Relaxed crystal structures

Al36CP36 (P3m1), no spin, relaxed in r2SCAN:
{"group": "P3m1", "cell": {"a": 10.791, "c": 11.54}, "sites": [["C", "1a", 0, 0, 0.0818], ["P", "1a", 0, 0, 0.9339], ["P", "1b", "1/3", "2/3", -0.0018], ["P", "1c", "2/3", "1/3", 0.0012], ["P", "6e", 0.3295, 0, 0.0025], ["P", "1a", 0, 0, 0.499], ["P", "1b", "1/3", "2/3", 0.4999], ["P", "1c", "2/3", "1/3", 0.5037], ["P", "6e", 0.335, -0.0021, 0.5], ["P", "3d", 0.2223, 0.7777, 0.2469], ["P", "3d", 0.5559, 0.4441, 0.2508], ["P", "3d", 0.8843, 0.1157, 0.2633], ["P", "3d", 0.2252, 0.7748, 0.748], ["P", "3d", 0.5555, 0.4445, 0.7529], ["P", "3d", 0.8852, 0.1148, 0.7403], ["Al", "3d", 0.105, 0.895, 0.1327], ["Al", "3d", 0.4447, 0.5553, 0.1245], ["Al", "3d", 0.778, 0.222, 0.127], ["Al", "3d", 0.1128, 0.8872, 0.376], ["Al", "3d", 0.4434, 0.5566, 0.3731], ["Al", "3d", 0.7762, 0.2238, 0.3783], ["Al", "3d", 0.111, 0.889, 0.6218], ["Al", "3d", 0.4459, 0.5541, 0.6236], ["Al", "3d", 0.7771, 0.2229, 0.625], ["Al", "3d", 0.1209, 0.8791, 0.8657], ["Al", "3d", 0.4451, 0.5549, 0.8766], ["Al", "3d", 0.7788, 0.2212, 0.8771]]}
